Relaxed surfaces of TiCrC2 (R-3m)

Miller indices refer to the conventional cell with roughly a = 3.0 Å, c = 14.6 Å. A slab's termination, or an adsorbate's site, needn't be the most stable one. Unless it was free, the lattice is the bulk crystal's, which may come from another functional.

A (10-14) slab (8 C, 4 Cr and 4 Ti atoms), relaxed in RPBE:
16
Lattice="3.0104 0 0 0 5.9601 0 0 0 21.1259" pbc="T T F"
Ti 1.505 1.449 7.445
C 0 3.012 7.357
C 0 5.85 7.385
Cr 1.505 4.449 7.615
C 1.505 1.385 9.514
C 1.505 4.466 9.454
Cr 0 0.007 9.566
Ti 0 2.883 9.552
C 0 0.014 11.611
Cr 1.505 1.392 11.56
Ti 1.505 4.475 11.574
C 0 2.893 11.672
Cr 0 2.91 13.51
C 1.505 1.509 13.741
Ti 0 5.909 13.681
C 1.505 4.347 13.769

A (10-14) slab with CO added as an adsorbate (17 C, 8 Cr, 1 O and 8 Ti atoms), relaxed in RPBE with the first 16 atoms held:
34
Lattice="-6.0207 0 0 -3.0104 -5.9601 0 0 0 21.1259" pbc="T T F"
C -6.021 -2.948 6.107
C -3.01 -2.948 6.107
C -6.021 -0.11 6.135
C -3.01 -0.11 6.135
Ti -7.526 -4.511 6.195
Ti -4.516 -4.511 6.195
Cr -4.516 -1.511 6.365
Cr -1.505 -1.511 6.365
C -4.516 -1.494 8.204
C -1.505 -1.494 8.204
Cr -6.021 -5.953 8.316
Cr -3.01 -5.953 8.316
C -7.526 -4.575 8.264
C -4.516 -4.575 8.264
Ti -6.021 -3.077 8.302
Ti -3.01 -3.077 8.302
Cr -4.452 -4.58 10.298
Cr -7.58 -4.52 10.309
Ti -4.514 -1.462 10.31
Ti -1.506 -1.505 10.297
C -3.014 -5.958 10.358
C -6.014 -5.921 10.351
C -6.007 -3.071 10.42
C -3.026 -3.044 10.407
Cr -5.852 -3.088 12.241
Cr -3.177 -3.085 12.246
Ti -8.971 -5.923 12.416
Ti -6.071 -5.905 12.391
C -4.509 -4.469 12.48
C -7.529 -4.399 12.512
C -4.508 -1.599 12.536
C -1.499 -1.638 12.867
C -1.516 -1.843 14.178
O -1.529 -2 15.352

A (10-14) slab (16 C, 8 Cr and 8 Ti atoms), relaxed in RPBE with the first 16 atoms held:
32
Lattice="-6.0207 0 0 -3.0104 -5.9601 0 0 0 21.1259" pbc="T T F"
C -6.021 -2.948 6.107
C -3.01 -2.948 6.107
C -6.021 -0.11 6.135
C -3.01 -0.11 6.135
Ti -7.526 -4.511 6.195
Ti -4.516 -4.511 6.195
Cr -4.516 -1.511 6.365
Cr -1.505 -1.511 6.365
C -4.516 -1.494 8.204
C -1.505 -1.494 8.204
Cr -6.021 -5.953 8.316
Cr -3.01 -5.953 8.316
C -7.526 -4.575 8.264
C -4.516 -4.575 8.264
Ti -6.021 -3.077 8.302
Ti -3.01 -3.077 8.302
Cr -7.593 -4.564 10.31
Cr -4.448 -4.563 10.312
Ti -4.514 -1.488 10.323
Ti -1.508 -1.489 10.323
C -6.021 -5.929 10.359
C -6.021 -3.082 10.426
C -3.01 -3.055 10.414
C -6.021 -0.007 10.366
Cr -6.021 -3.053 12.258
Cr -3.009 -3.047 12.265
Ti -6.022 -0.061 12.438
Ti -3.011 -0.041 12.418
C -7.529 -4.452 12.497
C -4.512 -4.453 12.492
C -4.515 -1.618 12.519
C -1.507 -1.619 12.52
